Relaxed surfaces of SeTe4Sn5 (I4/m)

Miller indices refer to the conventional cell with roughly a = 9.9 Å, c = 6.3 Å. A slab's termination, or an adsorbate's site, needn't be the most stable one. Unless it was free, the lattice is the bulk crystal's, which may come from another functional.

A (001) slab (4 Se, 20 Sn and 16 Te atoms), relaxed in r2SCAN+rVV10 with the first 20 atoms held:
40
Lattice="9.8972 0 0 0 9.8972 0 0 0 23.6913" pbc="T T F"
Sn 0 0 10.277
Te 6.911 0.943 10.277
Sn 3.988 2.081 10.277
Te 0.943 2.986 10.277
Sn 7.816 3.988 10.277
Se 4.949 4.949 10.277
Sn 2.081 5.909 10.277
Te 8.954 6.911 10.277
Sn 5.909 7.816 10.277
Te 2.986 8.954 10.277
Se 0 0 13.414
Sn 7.03 0.96 13.414
Te 4.005 1.962 13.414
Sn 0.96 2.867 13.414
Te 7.935 4.005 13.414
Sn 4.949 4.949 13.414
Te 1.962 5.892 13.414
Sn 8.937 7.03 13.414
Te 5.892 7.935 13.414
Sn 2.867 8.937 13.414
Te 4.016 1.962 7.212
Te 7.935 4.016 7.212
Te 1.962 5.881 7.212
Te 5.881 7.935 7.212
Sn 6.996 0.943 7.31
Sn 0.943 2.902 7.31
Sn 8.955 6.996 7.31
Sn 2.902 8.955 7.31
Se 0 0 7.51
Sn 4.949 4.949 7.483
Sn 0 0 16.209
Se 4.949 4.949 16.182
Sn 4.006 2.047 16.382
Sn 7.85 4.006 16.382
Sn 2.047 5.891 16.382
Sn 5.891 7.85 16.382
Te 6.911 0.932 16.48
Te 0.932 2.986 16.48
Te 8.965 6.911 16.48
Te 2.986 8.965 16.48

A (310) slab (4 Se, 20 Sn and 16 Te atoms), relaxed in r2SCAN+rVV10 with the first 20 atoms held:
40
Lattice="6.2742 0 0 3.1371 15.6489 0 0 0 23.8811" pbc="T T F"
Sn 6.274 3.134 10.27
Te 3.137 9.388 10.326
Te 0 0.001 10.425
Te 3.137 3.08 10.377
Te 6.274 6.309 10.374
Sn 6.274 9.495 10.38
Sn 3.137 12.519 10.376
Se 6.274 12.519 10.376
Sn 6.274 15.543 10.371
Sn 3.137 6.255 10.482
Sn 6.274 12.524 13.4
Te 3.137 0.05 13.504
Te 6.274 3.128 13.456
Sn 3.137 3.236 13.51
Se 3.137 6.26 13.505
Sn 6.274 6.26 13.505
Sn 3.137 9.283 13.501
Te 3.137 12.47 13.507
Te 6.274 9.391 13.555
Sn 3.137 15.645 13.611
Te 6.274 15.621 7.346
Sn 3.137 3.128 7.431
Te 3.137 6.245 7.446
Sn 6.274 6.173 7.432
Sn 3.137 9.413 7.376
Te 6.274 9.359 7.353
Te 3.137 12.565 7.361
Sn 6.274 0.116 7.467
Se 6.274 3.138 7.495
Sn 6.274 12.509 7.589
Sn 3.137 6.269 16.292
Sn 3.137 0.002 16.45
Sn 6.274 3.013 16.414
Te 6.274 12.533 16.435
Sn 3.137 12.606 16.449
Se 3.137 15.641 16.386
Te 3.137 3.158 16.535
Te 6.274 6.214 16.52
Te 3.137 9.42 16.529
Sn 6.274 9.366 16.505

A (100) slab (6 Se, 30 Sn and 24 Te atoms), relaxed in r2SCAN+rVV10 with the first 24 atoms held:
60
Lattice="6.2742 0 0 0 19.7945 0 0 0 29.1259" pbc="T T F"
Sn 0 4.949 12.089
Se 3.137 4.949 12.089
Sn 0 14.846 12.089
Se 3.137 14.846 12.089
Te 0 1.962 13.032
Sn 3.137 2.081 13.049
Te 0 11.86 13.032
Sn 3.137 11.979 13.049
Te 3.137 8.954 14.051
Te 3.137 18.851 14.051
Sn 0 8.937 14.17
Sn 0 18.834 14.17
Sn 3.137 5.909 14.956
Sn 3.137 15.806 14.956
Te 0 5.892 15.075
Te 0 15.789 15.075
Sn 0 2.867 16.077
Te 3.137 2.986 16.094
Sn 0 12.765 16.077
Te 3.137 12.883 16.094
Se 0 0 17.037
Sn 3.137 0 17.037
Se 0 9.897 17.037
Sn 3.137 9.897 17.037
Se 0 19.762 7.346
Sn 3.137 19.754 7.299
Te 3.137 16.944 8.053
Te 3.137 7.02 8.194
Sn 0 17.168 8.181
Sn 0 6.926 8.39
Te 0 4.09 9.064
Te 0 13.918 9.162
Sn 3.137 4.317 9.344
Sn 3.137 13.944 9.459
Sn 0 0.969 9.91
Te 3.137 0.953 10.072
Te 3.137 10.961 10.14
Sn 0 11.115 10.136
Sn 3.137 7.984 11.029
Te 0 17.846 11.119
Sn 3.137 17.819 11.053
Te 0 7.937 11.181
Te 3.137 16.806 17.945
Te 3.137 6.897 18.007
Sn 0 6.924 18.073
Sn 0 16.759 18.097
Sn 3.137 13.628 18.99
Te 0 13.783 18.986
Te 0 3.996 19.054
Sn 3.137 3.979 19.216
Sn 0 10.799 19.666
Sn 0 0.632 19.782
Te 3.137 10.825 19.963
Te 3.137 0.859 20.062
Sn 3.137 17.817 20.736
Sn 3.137 7.576 20.945
Te 0 17.723 20.931
Te 0 7.799 21.073
Sn 0 4.989 21.827
Se 3.137 4.981 21.78

A (112) slab (4 Se, 20 Sn and 16 Te atoms), relaxed in r2SCAN+rVV10 with the first 16 atoms held:
40
Lattice="7.6694 0 0 0 13.9968 0 0 0 26.2862" pbc="T T F"
Sn 3.916 5.65 11.207
Te 3.851 12.552 11.177
Te 5.068 2.778 11.723
Sn 5.156 9.705 11.762
Sn 6.386 0 12.314
Se 6.386 6.998 12.314
Sn 7.617 4.292 12.865
Te 0.035 11.218 12.905
Sn 1.187 8.347 13.421
Te 1.252 1.445 13.45
Te 2.568 5.554 14.04
Sn 2.633 12.648 14.069
Sn 3.872 2.707 14.625
Te 3.785 9.777 14.585
Se 5.103 0 15.176
Sn 5.103 6.998 15.176
Sn 2.702 4.172 7.423
Te 3.762 1.455 7.689
Te 5.094 5.556 8.354
Sn 5.352 12.649 8.649
Sn 6.196 2.831 8.923
Te 6.318 9.763 8.935
Se 7.509 13.897 9.72
Sn 7.574 7.103 9.805
Te 1.363 4.216 10.057
Sn 1.035 11.203 10.093
Sn 2.57 1.376 10.435
Te 2.537 8.401 10.66
Te 6.423 4.232 15.718
Sn 6.328 11.24 15.888
Sn 0.204 1.436 16.256
Te 7.619 8.456 16.315
Sn 1.326 5.467 16.726
Te 1.418 12.633 16.901
Te 2.604 2.788 17.405
Sn 2.789 9.67 17.418
Sn 3.922 13.983 17.636
Se 3.963 7.103 17.719
Te 5.188 11.073 18.659
Sn 6.114 8.279 18.848
